Relaxed crystal structures

YBO3 (P212121), relaxed in r2SCAN:
{"group": "P2_12_12_1", "cell": {"a": 4.34, "b": 6.476, "c": 8.36}, "sites": [["Y", "4a", 0.2969, 0.0091, 0.0128], ["B", "4a", 0.2783, 0.6334, 0.2474], ["O", "4a", 0.5477, 0.5276, 0.2266], ["O", "4a", 0.1161, 0.7067, 0.1187], ["O", "4a", 0.1793, 0.6591, 0.4051]]}

BeCO3 (P212121), relaxed in r2SCAN:
{"group": "P2_12_12_1", "cell": {"a": 8.069, "b": 5.578, "c": 4.499}, "sites": [["Be", "4a", 0.3539, -0.0475, 0.9617], ["C", "4a", 0.1118, 0.2663, 0.9661], ["O", "4a", 0.2119, 0.1237, 0.1204], ["O", "4a", 0.1161, 0.2648, 0.6861], ["O", "4a", 1.0174, 0.3982, 0.1152]]}
